Relaxed point defects in Hg4SeS3 (C2)

Each is one defect in a periodic cell, named by the atoms that it adds and removes. Nearby atoms may have rearranged, and its site needn't be the most stable one. Unless it was free, the lattice is the bulk crystal's, which may come from another functional.

One interstitial Se atom (Hg36S27Se10, charge -2), relaxed in r2SCAN+rVV10:
73
Lattice="0.0065 0 -9.5958 -14.5504 0 -0.0156 -7.2752 12.6082 -0.0078" pbc="T T T"
Se -14.588 2.139 -9.578
S -7.338 10.498 -9.571
S -10.882 4.119 -9.498
S -10.898 8.372 -9.503
Hg -7.751 0.436 -8.658
Hg -4.645 2.774 -8.068
Hg -8.309 4.92 -8.088
Hg -1.169 0.56 -7.954
Hg -15.525 4.828 -7.971
Hg -11.935 6.818 -8
Hg -4.664 7.063 -8.022
Hg -8.399 9.025 -7.961
Hg -19.31 11.077 -8.003
Hg -11.986 11.157 -8.048
Hg -11.888 2.607 -7.908
Hg -15.706 9.183 -7.919
Se -9.195 0.91 -6.599
S -5.482 1.137 -6.524
S -12.756 5.106 -6.544
S -1.86 3.208 -6.355
Se -5.424 5.343 -6.381
S -16.313 7.306 -6.442
Se -12.792 9.447 -6.397
S -5.528 9.431 -6.415
S -9.181 11.487 -6.385
Se -12.945 1.005 -6.267
S -9.03 3.491 -6.312
S -9.125 7.412 -6.306
S -16.577 11.215 -6.152
Hg -3.708 0.9 -4.892
Hg -7.128 3.172 -4.897
Hg -14.456 7.067 -4.926
Hg -14.6 2.989 -4.774
Hg -3.478 5.15 -4.799
Hg -18.262 9.214 -4.793
Hg -7.374 11.281 -4.803
Hg -11.071 5.078 -4.723
Hg -7.312 7.217 -4.739
Hg -10.949 9.176 -4.702
Hg -14.629 11.278 -4.721
Hg -11.139 0.884 -4.464
S -12.545 7.066 -3.476
S -5.266 3.248 -3.397
S -12.751 11.713 -3.28
Se -1.803 0.997 -3.23
S -12.785 3.16 -3.167
S -5.475 7.42 -3.189
S -20.115 11.425 -3.226
Se -9.059 5.178 -3.125
S -16.296 5.255 -3.139
Se -16.314 9.269 -3.149
S -9.149 9.44 -3.111
S -9.182 0.968 -3.023
Hg -6.175 0.925 -1.869
Hg -6.014 4.879 -1.683
Hg -13.57 8.716 -1.664
Hg -2.542 2.778 -1.6
Hg -13.494 4.835 -1.588
Hg -6.252 9.067 -1.592
Hg -17.136 11.101 -1.6
Hg -9.96 11.09 -1.578
Hg -13.497 0.464 -1.537
Hg -17.052 6.915 -1.548
Hg -9.877 6.91 -1.514
Hg -9.78 2.656 -1.434
S -7.078 2.565 -0.324
Se -7.191 6.5 -0.063
S -18.391 12.523 -0.074
S -3.64 0.027 -0.011
S -3.607 4.278 -0.03
S -14.528 6.333 -0.016
S -18.133 8.464 -0.041
Se -14.555 10.685 -0.025

One interstitial Hg atom (Hg37S27Se9, charge +2), loosely relaxed in r2SCAN+rVV10:
73
Lattice="0.0065 0 -9.5958 -14.5504 0 -0.0156 -7.2752 12.6082 -0.0078" pbc="T T T"
S -7.267 2.11 -9.563
S -3.653 4.143 -9.563
S -10.844 4.293 -9.592
S -10.954 8.437 -9.585
Se -14.604 10.548 -9.582
S -10.882 12.592 -9.597
S -14.59 6.299 -9.54
Hg -19.377 10.927 -8.396
Hg -11.97 2.796 -8.102
Hg -4.663 6.838 -8.084
Hg -8.335 9.043 -8.067
Hg -1.036 0.505 -8
Hg -4.655 2.64 -7.987
Hg -15.592 4.745 -8.012
Hg -8.398 4.86 -7.967
Hg -11.989 6.949 -8.012
Hg -15.682 8.889 -8.031
Hg -11.984 11.147 -8.015
Hg -8.388 0.734 -7.935
S -9.084 7.424 -6.455
S -19.974 9.509 -6.494
S -16.268 11.519 -6.455
S -9.131 11.473 -6.464
S -5.492 1.015 -6.433
S -9.009 3.118 -6.39
S -1.827 3.157 -6.386
Se -5.494 5.209 -6.374
S -12.755 5.295 -6.438
S -16.375 7.248 -6.382
Se -12.827 9.453 -6.352
Se -12.734 1.226 -6.291
Hg -18.514 11.574 -5.376
Hg -10.957 5.276 -4.868
Hg -7.276 7.217 -4.891
Hg -18.191 8.585 -4.868
Hg -3.708 0.837 -4.834
Hg -7.193 2.946 -4.801
Hg -14.551 7.11 -4.788
Hg -10.916 9.29 -4.753
Hg -7.458 11.303 -4.767
Hg -14.647 3.084 -4.741
Hg -3.591 4.954 -4.745
Hg -14.571 11.38 -4.704
Hg -10.868 1.791 -4.623
Se -9.054 5.308 -3.261
S -5.459 7.364 -3.295
Se -16.318 9.449 -3.267
S -20.083 11.447 -3.309
Se -1.78 1.003 -3.237
S -5.406 3.083 -3.199
S -12.825 3.237 -3.157
S -16.352 5.223 -3.163
S -12.763 7.309 -3.182
S -9.116 9.46 -3.17
S -12.749 11.625 -3.158
S -9.069 1.188 -3.146
Hg -13.317 0.67 -1.73
Hg -6.261 8.954 -1.684
Hg -17.161 11.171 -1.664
Hg -2.609 2.683 -1.559
Hg -6.173 4.685 -1.588
Hg -13.489 4.909 -1.554
Hg -17.121 6.856 -1.594
Hg -9.906 6.981 -1.587
Hg -13.513 8.982 -1.617
Hg -9.944 11.095 -1.61
Hg -6.246 0.617 -1.543
Hg -9.721 2.781 -1.465
S -10.983 0.019 -0.08
Se -7.246 6.349 -0.052
S -7.259 10.469 -0.105
Se -14.516 2.106 -0.016
S -18.152 8.356 -0.033

One interstitial Hg atom (Hg37S27Se9, charge +1, atomic moments summing to 0.7 μB), relaxed in r2SCAN+rVV10:
73
Lattice="0.0065 0 -9.5958 -14.5504 0 -0.0156 -7.2752 12.6082 -0.0078" pbc="T T T"
Se -14.566 2.17 -9.551
S -3.65 4.198 -9.594
S -10.846 4.293 -9.59
S -14.578 6.323 -9.551
S -18.272 12.569 -9.613
S -10.862 12.597 -9.605
Hg -19.376 10.903 -8.258
Hg -12.001 2.843 -8.071
Hg -4.715 6.892 -8.081
Hg -1.074 0.536 -7.959
Hg -8.22 0.734 -8.011
Hg -4.63 2.688 -8.005
Hg -15.613 4.804 -8.001
Hg -8.409 4.854 -7.969
Hg -11.989 6.959 -8.018
Hg -15.688 8.936 -8.033
Hg -8.331 9.013 -8.023
Hg -11.976 11.146 -8.032
S -5.57 9.288 -6.581
S -5.445 1.04 -6.46
S -16.118 11.573 -6.536
S -9.02 3.103 -6.402
S -16.392 3.207 -6.388
Se -5.497 5.197 -6.385
S -12.765 5.3 -6.447
S -16.399 7.292 -6.392
S -9.12 7.374 -6.436
Se -12.797 9.437 -6.373
S -9.106 11.471 -6.426
Se -12.756 1.231 -6.304
Hg -18.443 11.463 -5.319
Hg -10.976 5.218 -4.863
Hg -7.305 7.157 -4.859
Hg -18.265 8.645 -4.86
Hg -3.686 0.856 -4.84
Hg -7.214 2.957 -4.808
Hg -14.62 3.07 -4.76
Hg -3.586 4.975 -4.761
Hg -14.571 7.121 -4.807
Hg -10.893 9.269 -4.766
Hg -7.401 11.325 -4.755
Hg -14.505 11.426 -4.752
Hg -10.886 1.667 -4.633
Se -9.068 5.27 -3.253
S -5.477 7.359 -3.267
Se -16.307 9.454 -3.269
Se -1.775 1.022 -3.231
S -5.407 3.101 -3.229
S -16.341 5.238 -3.182
S -12.758 7.29 -3.223
S -9.107 9.444 -3.174
S -20.143 11.473 -3.183
S -12.71 11.622 -3.173
S -9.084 1.167 -3.125
S -12.822 3.228 -3.145
Hg -13.513 8.966 -1.663
Hg -6.259 8.992 -1.673
Hg -13.447 0.599 -1.576
Hg -6.203 0.643 -1.588
Hg -2.604 2.717 -1.571
Hg -6.158 4.71 -1.603
Hg -13.5 4.906 -1.565
Hg -17.101 6.88 -1.616
Hg -9.9 6.975 -1.598
Hg -17.19 11.142 -1.635
Hg -9.909 11.083 -1.602
Hg -9.765 2.751 -1.457
Se -7.259 6.353 -0.053
S -18.148 8.362 -0.058
S -7.31 10.461 -0.075
S -7.219 2.174 -0.04
S -10.965 8.432 -0.013
Se -14.567 10.542 -0.021

S in place of one Hg atom (Hg35S28Se9, charge +2), loosely relaxed in r2SCAN+rVV10:
72
Lattice="0.0065 0 -9.5958 -14.5504 0 -0.0156 -7.2752 12.6082 -0.0078" pbc="T T T"
S -3.627 0.052 -9.558
S -18.173 8.39 -9.595
S -7.276 10.547 -9.559
S -3.673 4.274 -9.51
Se -7.557 6.078 -9.354
Hg -12.057 2.747 -8.152
Hg -8.3 0.478 -8.135
S -9.217 5.021 -8.094
Hg -11.973 6.904 -8.061
Hg -19.213 11.139 -8.072
Hg -11.903 11.078 -8.07
Hg -15.581 4.816 -7.99
Hg -15.597 8.897 -8.031
Hg -1.105 0.661 -7.931
Hg -4.729 2.878 -7.874
Hg -4.6 6.977 -7.904
Hg -8.272 9.118 -7.915
S -8.686 3.564 -6.964
S -12.675 5.186 -6.53
S -20.007 9.505 -6.479
Se -12.763 1.05 -6.439
S -5.535 1.134 -6.403
S -16.348 3.189 -6.39
S -16.353 7.285 -6.422
Se -12.732 9.418 -6.39
S -16.354 11.621 -6.425
Se -5.542 5.296 -6.307
S -9.04 7.536 -6.295
S -9.123 11.599 -6.343
Hg -3.646 0.79 -4.852
Hg -10.824 0.929 -4.912
Hg -18.234 9.349 -4.893
Hg -14.556 3.031 -4.783
Hg -10.984 5.055 -4.837
Hg -14.569 7.125 -4.826
Hg -14.526 11.29 -4.85
Hg -7.297 11.417 -4.776
Hg -3.624 5.134 -4.705
Hg -7.227 7.288 -4.738
Hg -10.835 9.288 -4.746
Hg -6.99 2.175 -4.514
S -8.993 1.12 -3.379
Se -9.002 5.172 -3.311
S -12.722 7.258 -3.299
Se -16.34 9.427 -3.276
S -19.99 11.538 -3.272
S -12.683 11.58 -3.283
Se -1.791 1.078 -3.166
S -12.708 3.201 -3.228
S -5.278 3.238 -3.076
S -16.359 5.276 -3.148
S -9.092 9.494 -3.099
S -5.558 7.306 -3.001
Hg -13.451 0.563 -1.665
Hg -13.591 4.813 -1.69
Hg -9.89 6.95 -1.727
Hg -13.406 8.887 -1.66
Hg -6.107 0.542 -1.598
Hg -9.519 2.761 -1.64
Hg -2.723 2.787 -1.565
Hg -17.182 6.877 -1.568
Hg -17.189 11.065 -1.589
Hg -6.313 9.004 -1.51
Hg -9.869 11.154 -1.545
Hg -6.247 4.704 -1.448
S -10.894 0.021 -0.061
S -7.272 2.006 -0.082
S -10.804 4.162 -0.114
S -10.937 8.363 -0.061
Se -14.529 10.475 -0.064
Se -14.512 2.162 -0.034
S -14.528 6.255 -0.016

S in place of one Hg atom (Hg35S28Se9, charge +1, atomic moments summing to 0.7 μB), loosely relaxed in r2SCAN+rVV10:
72
Lattice="0.0065 0 -9.5958 -14.5504 0 -0.0156 -7.2752 12.6082 -0.0078" pbc="T T T"
S -3.632 0.041 -9.557
S -3.73 4.235 -9.561
S -18.126 8.397 -9.592
S -10.862 8.364 -9.601
S -7.237 10.544 -9.567
Se -7.415 5.994 -9.194
Hg -11.942 2.698 -8.153
Hg -8.285 0.438 -8.149
Hg -19.206 11.12 -8.056
Hg -1.14 0.626 -7.959
Hg -4.702 2.73 -7.975
Hg -15.552 4.814 -8.011
Hg -11.866 6.852 -8.043
Hg -15.56 8.889 -8.001
Hg -11.916 11.117 -8.024
Hg -4.547 6.988 -7.902
Hg -8.267 9.167 -7.907
S -8.907 5.057 -7.763
S -8.699 3.288 -6.879
Se -12.747 1.03 -6.466
S -12.647 5.191 -6.508
S -19.99 9.481 -6.463
S -16.348 11.572 -6.451
S -5.539 1.111 -6.422
S -16.388 3.2 -6.446
S -16.313 7.272 -6.391
Se -12.715 9.406 -6.382
Se -5.477 5.319 -6.285
S -9.108 11.581 -6.345
S -9.05 7.664 -6.223
Hg -10.838 0.941 -4.881
Hg -14.593 3.045 -4.862
Hg -7.184 2.992 -4.87
Hg -18.221 9.323 -4.872
Hg -14.53 11.388 -4.879
Hg -3.741 0.898 -4.833
Hg -10.971 5.091 -4.808
Hg -14.514 7.114 -4.814
Hg -7.29 11.414 -4.78
Hg -7.213 7.309 -4.711
Hg -10.843 9.344 -4.712
Hg -3.606 5.143 -4.649
S -8.967 1.191 -3.426
S -12.779 3.183 -3.302
Se -8.989 5.234 -3.287
S -12.683 7.254 -3.265
Se -16.319 9.416 -3.27
S -19.994 11.528 -3.268
S -12.723 11.555 -3.29
Se -1.837 1.078 -3.218
S -5.461 3.166 -3.158
S -16.331 5.251 -3.122
S -9.081 9.528 -3.082
S -5.539 7.289 -2.984
Hg -13.491 0.554 -1.678
Hg -6.246 0.551 -1.711
Hg -9.828 2.649 -1.721
Hg -13.533 4.774 -1.656
Hg -13.397 8.884 -1.653
Hg -2.681 2.778 -1.571
Hg -9.862 6.919 -1.631
Hg -17.18 11.08 -1.624
Hg -17.126 6.876 -1.549
Hg -6.297 8.98 -1.501
Hg -9.887 11.16 -1.536
Hg -6.315 4.564 -1.396
S -10.991 4.111 -0.239
S -7.309 1.967 -0.113
Se -14.578 2.135 -0.059
S -18.188 12.595 -0.079
S -14.5 6.255 -0.017
Se -14.503 10.457 -0.049

Se in place of one Hg atom (Hg35S27Se10, charge +2), relaxed in r2SCAN+rVV10:
72
Lattice="0.0065 0 -9.5958 -14.5504 0 -0.0156 -7.2752 12.6082 -0.0078" pbc="T T T"
Se -14.482 2.101 -9.565
S -3.637 4.181 -9.554
S -14.548 6.261 -9.59
S -10.762 4.204 -9.528
S -7.291 1.94 -9.271
Hg -11.951 6.854 -8.087
Hg -15.653 8.792 -8.131
Hg -19.24 11.038 -8.146
Hg -1.053 0.511 -7.952
Hg -12.018 2.776 -8.022
Hg -15.561 4.777 -7.992
Hg -4.697 6.926 -8.04
Hg -8.35 9.023 -8.027
Hg -11.936 11.132 -8.039
Se -8.997 1.237 -7.928
Hg -4.532 2.723 -7.878
Hg -8.484 4.982 -7.931
S -16.088 12.024 -6.744
S -12.719 5.241 -6.486
S -5.495 9.444 -6.541
Se -12.705 1.01 -6.357
S -5.387 1.055 -6.369
S -16.326 3.168 -6.385
Se -5.5 5.208 -6.355
S -16.398 7.274 -6.424
S -9.08 7.338 -6.444
Se -12.831 9.493 -6.369
S -9.088 11.459 -6.39
S -8.876 3.081 -6.334
Hg -18.262 9.319 -4.967
Hg -14.442 11.43 -4.895
Hg -3.605 0.838 -4.775
Hg -7.036 2.68 -4.752
Hg -14.522 2.996 -4.798
Hg -11.02 5.131 -4.802
Hg -3.565 5.099 -4.78
Hg -14.588 7.152 -4.843
Hg -7.267 7.229 -4.837
Hg -7.258 11.337 -4.832
Hg -10.951 9.319 -4.718
Hg -10.932 0.939 -4.603
Se -16.237 9.632 -3.54
Se -9.031 5.213 -3.284
S -12.767 7.295 -3.278
S -5.444 7.466 -3.278
S -20 11.508 -3.265
Se -1.701 1.018 -3.172
S -12.715 3.237 -3.208
S -16.364 5.25 -3.172
S -9.13 9.433 -3.166
S -9.034 1.097 -3.142
S -12.738 11.635 -3.144
S -5.444 2.934 -2.954
Hg -9.846 6.975 -1.651
Hg -13.454 8.967 -1.682
Hg -6.265 9.045 -1.665
Hg -17.031 11.134 -1.683
Hg -13.479 0.509 -1.632
Hg -2.597 2.713 -1.55
Hg -9.853 2.785 -1.638
Hg -6.21 4.706 -1.554
Hg -13.557 4.846 -1.647
Hg -17.217 6.827 -1.607
Hg -9.905 11.099 -1.602
Hg -6.232 0.544 -1.42
Se -7.248 6.396 -0.052
S -18.161 8.38 -0.072
S -18.215 12.531 -0.121
S -3.629 0.009 -0.004
S -10.97 8.388 -0.037
Se -14.586 10.489 -0.033
S -7.303 10.49 -0.04

Se in place of one Hg atom (Hg35S27Se10, charge +1, atomic moments summing to 0.7 μB), relaxed in r2SCAN+rVV10:
72
Lattice="0.0065 0 -9.5958 -14.5504 0 -0.0156 -7.2752 12.6082 -0.0078" pbc="T T T"
Se -14.497 2.107 -9.593
S -10.775 4.18 -9.565
S -3.627 4.18 -9.554
S -14.525 6.245 -9.598
S -10.977 8.411 -9.59
S -7.234 1.896 -9.417
Hg -15.626 8.807 -8.11
Hg -19.237 11.055 -8.136
Hg -1.069 0.539 -7.97
Hg -11.912 2.715 -8.032
Hg -15.546 4.771 -7.997
Hg -11.948 6.871 -8.036
Hg -4.658 6.931 -8.037
Hg -8.348 9.045 -8.01
Hg -11.959 11.14 -8.043
Hg -4.595 2.701 -7.938
Hg -8.4 4.936 -7.9
Se -8.721 1.153 -7.782
S -16.098 11.828 -6.753
S -12.713 5.235 -6.46
S -5.471 9.442 -6.541
Se -12.704 1.003 -6.376
S -5.447 1.095 -6.373
S -16.314 3.17 -6.383
Se -5.474 5.233 -6.351
S -16.374 7.267 -6.426
S -9.08 7.402 -6.405
Se -12.802 9.453 -6.39
S -9.117 11.489 -6.415
S -9.041 3.306 -6.194
Hg -18.254 9.327 -4.952
Hg -14.562 7.133 -4.85
Hg -7.302 11.349 -4.851
Hg -14.468 11.495 -4.932
Hg -3.646 0.894 -4.808
Hg -14.51 3.015 -4.8
Hg -10.995 5.141 -4.786
Hg -3.558 5.087 -4.761
Hg -7.273 7.262 -4.809
Hg -7.156 2.917 -4.721
Hg -10.918 9.306 -4.748
Hg -10.909 0.923 -4.648
Se -16.272 9.56 -3.461
S -12.761 7.287 -3.262
S -20.045 11.49 -3.298
Se -1.736 1.02 -3.202
S -9.038 1.064 -3.161
S -12.703 3.208 -3.213
S -16.343 5.24 -3.167
Se -9.046 5.275 -3.212
S -5.449 7.446 -3.25
S -9.126 9.452 -3.164
S -12.746 11.578 -3.226
S -5.438 2.995 -3.044
Hg -13.494 8.946 -1.686
Hg -6.271 9.038 -1.654
Hg -17.141 11.1 -1.679
Hg -13.477 0.492 -1.636
Hg -9.847 2.694 -1.595
Hg -13.507 4.816 -1.629
Hg -17.18 6.854 -1.625
Hg -9.896 6.983 -1.587
Hg -9.895 11.105 -1.595
Hg -6.224 0.509 -1.541
Hg -2.573 2.717 -1.549
Hg -6.189 4.687 -1.53
S -18.322 12.534 -0.17
S -18.142 8.382 -0.073
Se -14.593 10.491 -0.052
S -3.635 0.007 -0.011
Se -7.237 6.367 -0.011
S -7.322 10.485 -0.046

Hg in place of one S atom (Hg37S26Se9, charge +2), relaxed in r2SCAN+rVV10:
72
Lattice="0.0065 0 -9.5958 -14.5504 0 -0.0156 -7.2752 12.6082 -0.0078" pbc="T T T"
S -7.296 2.058 -9.582
S -3.686 4.199 -9.589
S -14.465 6.308 -9.578
Se -7.297 6.37 -9.555
Se -14.556 10.53 -9.586
S -18.258 12.578 -9.603
S -18.077 8.409 -9.543
S -10.881 8.441 -9.516
Hg -8.902 9.595 -8.305
Hg -4.654 2.624 -8.073
Hg -11.946 2.738 -8.081
Hg -8.4 4.639 -8.082
Hg -8.348 0.583 -8.001
Hg -1.126 0.624 -7.994
Hg -15.551 4.854 -7.989
Hg -11.999 6.9 -8.028
Hg -15.667 8.937 -7.972
Hg -19.284 11.077 -8.02
Hg -12.048 11.209 -8.047
Hg -4.698 7.036 -7.94
S -5.486 1.061 -6.464
S -12.748 5.247 -6.481
S -5.547 9.41 -6.459
Se -12.794 1.067 -6.412
S -9.127 3.122 -6.361
S -16.361 3.209 -6.421
Se -5.493 5.227 -6.354
S -16.336 7.274 -6.35
Hg -8.957 7.425 -6.376
Se -12.756 9.438 -6.381
S -9.092 11.467 -6.441
S -16.403 11.593 -6.408
Hg -11.015 5.017 -4.852
Hg -18.282 9.269 -4.89
Hg -7.216 11.278 -4.904
Hg -10.898 0.86 -4.78
Hg -3.749 0.921 -4.819
Hg -7.32 2.885 -4.771
Hg -14.533 3.046 -4.838
Hg -3.512 5.024 -4.776
Hg -14.53 7.167 -4.772
Hg -14.613 11.443 -4.808
Hg -10.978 9.361 -4.637
Hg -7.01 6.441 -4.428
Se -1.785 1.03 -3.277
S -12.71 3.277 -3.265
Se -9.082 5.282 -3.252
Se -16.368 9.448 -3.265
S -19.994 11.547 -3.316
S -12.778 11.629 -3.251
S -9.107 1.046 -3.178
S -5.496 3.114 -3.198
S -12.701 7.343 -3.201
S -9.077 9.432 -3.173
S -16.34 5.234 -3.119
S -5.231 7.45 -3.075
Hg -13.475 0.531 -1.657
Hg -13.569 8.976 -1.675
Hg -9.822 11.213 -1.696
Hg -6.261 0.629 -1.623
Hg -9.915 2.598 -1.558
Hg -2.574 2.77 -1.609
Hg -13.501 4.85 -1.63
Hg -17.169 6.889 -1.576
Hg -9.697 7.108 -1.589
Hg -6.182 9.06 -1.609
Hg -17.229 11.114 -1.601
Hg -6.103 4.723 -1.484
Se -14.559 2.166 -0.068
S -10.841 4.205 -0.05
S -7.167 10.625 -0.117
S -3.602 0.008 -0.03

Hg in place of one S atom (Hg37S26Se9, charge -2), relaxed in r2SCAN+rVV10:
72
Lattice="0.0065 0 -9.5958 -14.5504 0 -0.0156 -7.2752 12.6082 -0.0078" pbc="T T T"
S -7.253 2.143 -9.57
S -14.577 6.331 -9.595
Se -14.554 10.551 -9.604
S -18.241 12.596 -9.565
S -3.543 4.272 -9.439
Hg -8.252 4.714 -8.06
Hg -1.082 0.546 -7.973
Hg -8.256 0.602 -8.041
Hg -4.626 2.705 -7.981
Hg -11.963 2.751 -7.973
Hg -15.655 4.843 -8.014
Hg -11.955 6.909 -8.009
Hg -4.702 6.895 -8.045
Hg -15.659 8.923 -8.031
Hg -8.319 9.056 -7.998
Hg -19.273 11.113 -8.009
Hg -11.915 11.149 -8.033
S -5.358 0.94 -6.525
S -5.494 9.459 -6.454
Se -12.903 0.976 -6.354
S -16.365 3.207 -6.382
Se -5.562 5.183 -6.379
S -12.81 5.32 -6.425
S -16.409 7.313 -6.398
S -9.13 7.464 -6.393
Se -12.779 9.451 -6.381
S -9.099 11.492 -6.381
S -16.349 11.669 -6.41
Hg -9.514 2.985 -6.31
Hg -3.618 0.808 -4.871
Hg -7.277 7.205 -4.862
Hg -18.261 9.225 -4.856
Hg -10.879 0.942 -4.763
Hg -7.168 2.848 -4.805
Hg -14.56 2.999 -4.811
Hg -11.045 5.03 -4.777
Hg -14.587 7.137 -4.814
Hg -10.85 9.259 -4.783
Hg -7.266 11.333 -4.802
Hg -14.551 11.493 -4.812
Hg -3.636 5.07 -4.74
S -5.39 7.461 -3.368
Se -9.017 5.189 -3.267
Se -16.323 9.461 -3.265
Se -1.751 1.034 -3.215
S -12.759 3.24 -3.232
S -16.344 5.289 -3.182
S -12.757 7.328 -3.246
S -9.079 9.43 -3.162
S -20.015 11.489 -3.218
S -12.748 11.621 -3.221
S -9.174 0.924 -2.99
S -5.135 3.087 -2.978
Hg -6.213 0.737 -1.664
Hg -6.074 4.852 -1.674
Hg -13.475 0.515 -1.607
Hg -9.978 2.674 -1.572
Hg -2.7 2.805 -1.629
Hg -13.49 4.844 -1.567
Hg -17.117 6.928 -1.602
Hg -9.825 6.884 -1.566
Hg -13.415 9.002 -1.639
Hg -6.219 8.957 -1.601
Hg -9.838 11.086 -1.606
Hg -17.163 11.179 -1.611
Se -7.173 6.563 -0.223
S -11.058 4.235 -0.117
S -10.86 12.591 -0.052
Se -14.57 2.135 -0.03
S -18.153 8.417 -0.02
S -10.974 8.38 -0.034
S -7.292 10.505 -0.025

Hg in place of one S atom (Hg37S26Se9, charge -4), loosely relaxed in r2SCAN+rVV10:
72
Lattice="0.0065 0 -9.5958 -14.5504 0 -0.0156 -7.2752 12.6082 -0.0078" pbc="T T T"
S -10.893 0.041 -9.599
S -3.642 4.245 -9.593
S -3.6 0.035 -9.521
S -17.996 8.478 -9.468
Hg -12.032 2.735 -8.054
Hg -4.788 7.005 -8.059
Hg -8.279 9.122 -8.061
Hg -19.203 11.081 -8.073
Hg -8.354 0.703 -7.979
Hg -4.738 2.788 -7.998
Hg -15.627 4.834 -8.024
Hg -11.995 6.897 -8.027
Hg -12.015 11.181 -7.974
Hg -1.127 0.583 -7.925
Hg -8.972 5.022 -7.87
Hg -15.651 9.086 -7.891
S -5.468 1.051 -6.469
S -12.838 5.215 -6.459
S -5.484 9.443 -6.494
Se -12.778 1.04 -6.369
S -16.371 3.191 -6.409
Se -5.516 5.189 -6.437
S -16.369 7.264 -6.408
Hg -9.391 7.252 -6.406
Se -12.941 9.491 -6.378
S -16.378 11.571 -6.436
S -9.124 2.799 -6.331
S -9.171 11.59 -6.29
Hg -10.943 5.114 -4.896
Hg -10.758 0.822 -4.842
Hg -3.702 0.823 -4.829
Hg -7.266 2.876 -4.837
Hg -14.544 2.985 -4.826
Hg -3.577 5.047 -4.836
Hg -14.586 7.078 -4.809
Hg -7.176 7.385 -4.771
Hg -18.314 9.207 -4.811
Hg -14.525 11.318 -4.832
Hg -7.311 11.318 -4.781
Hg -10.854 8.762 -4.741
S -19.906 11.547 -3.416
S -5.437 3.116 -3.281
Se -16.287 9.454 -3.289
Se -1.784 1.065 -3.213
S -12.745 3.2 -3.236
Se -9.09 5.108 -3.154
S -16.385 5.265 -3.182
S -12.785 7.283 -3.223
S -12.704 11.657 -3.226
S -9.052 0.942 -3.099
S -5.094 7.431 -3.034
S -9.036 9.492 -3.008
Hg -6.155 4.916 -1.792
Hg -9.835 2.72 -1.664
Hg -17.238 6.988 -1.654
Hg -6.214 0.677 -1.625
Hg -2.592 2.792 -1.587
Hg -13.543 4.792 -1.639
Hg -9.65 7.063 -1.578
Hg -13.451 8.934 -1.567
Hg -6.136 9.034 -1.567
Hg -17.04 11.198 -1.602
Hg -13.401 0.361 -1.547
Hg -9.813 11.082 -1.419
S -7.034 10.768 -0.163
S -10.969 4.156 -0.078
S -14.571 6.27 -0.05
Se -7.225 6.414 -0.085
S -11.112 8.404 -0.117
Se -14.58 10.615 -0.061
Se -14.566 2.098 -0.038
S -7.252 2.139 -0.013

Hg in place of one S atom (Hg37S26Se9, charge +1, atomic moments summing to 0.6 μB), loosely relaxed in r2SCAN+rVV10:
72
Lattice="0.0065 0 -9.5958 -14.5504 0 -0.0156 -7.2752 12.6082 -0.0078" pbc="T T T"
S -7.302 2.055 -9.575
S -3.675 4.2 -9.576
S -14.478 6.307 -9.587
Se -14.582 10.539 -9.604
S -18.273 12.558 -9.588
Se -7.312 6.37 -9.532
S -18.091 8.399 -9.519
Hg -8.718 9.409 -8.317
Hg -11.954 6.914 -8.068
Hg -11.983 11.193 -8.063
Hg -8.344 0.579 -7.992
Hg -1.095 0.64 -7.994
Hg -11.939 2.73 -8.047
Hg -4.657 2.65 -8.039
Hg -8.371 4.643 -8.039
Hg -15.543 4.852 -7.994
Hg -15.669 8.944 -7.981
Hg -19.302 11.048 -8.016
Hg -4.686 6.965 -7.949
S -5.485 1.054 -6.457
S -12.682 5.287 -6.48
S -5.587 9.391 -6.46
Se -12.788 1.059 -6.391
S -16.339 3.22 -6.416
S -16.348 7.276 -6.371
Hg -8.85 7.525 -6.389
Se -12.757 9.449 -6.411
S -16.41 11.587 -6.403
S -9.114 11.555 -6.436
S -9.104 3.106 -6.344
Se -5.457 5.19 -6.331
Hg -18.328 9.256 -4.886
Hg -7.273 11.343 -4.885
Hg -10.892 0.856 -4.761
Hg -3.721 0.919 -4.84
Hg -7.288 2.916 -4.764
Hg -14.523 3.063 -4.832
Hg -10.967 5.055 -4.832
Hg -14.546 7.168 -4.799
Hg -14.612 11.444 -4.811
Hg -3.508 5.04 -4.744
Hg -10.962 9.378 -4.688
Hg -7.114 6.678 -4.456
Se -1.785 1.054 -3.266
S -12.706 3.276 -3.261
Se -16.4 9.434 -3.277
S -20.002 11.544 -3.341
S -12.783 11.617 -3.251
S -9.109 1.018 -3.154
S -5.491 3.098 -3.166
Se -9.097 5.177 -3.157
S -12.733 7.346 -3.235
S -9.086 9.426 -3.205
S -16.325 5.243 -3.107
S -5.242 7.37 -3.006
Hg -13.453 0.536 -1.666
Hg -13.559 8.978 -1.674
Hg -9.831 11.174 -1.69
Hg -6.24 0.633 -1.616
Hg -9.917 2.594 -1.551
Hg -2.588 2.767 -1.593
Hg -13.5 4.851 -1.632
Hg -17.147 6.901 -1.557
Hg -9.854 7.005 -1.603
Hg -6.177 9.06 -1.617
Hg -17.227 11.106 -1.595
Hg -6.131 4.747 -1.499
S -7.208 10.675 -0.206
S -3.618 0.012 -0.064
Se -14.539 2.174 -0.073
S -11.01 8.449 -0.058
S -10.85 4.18 -0.02
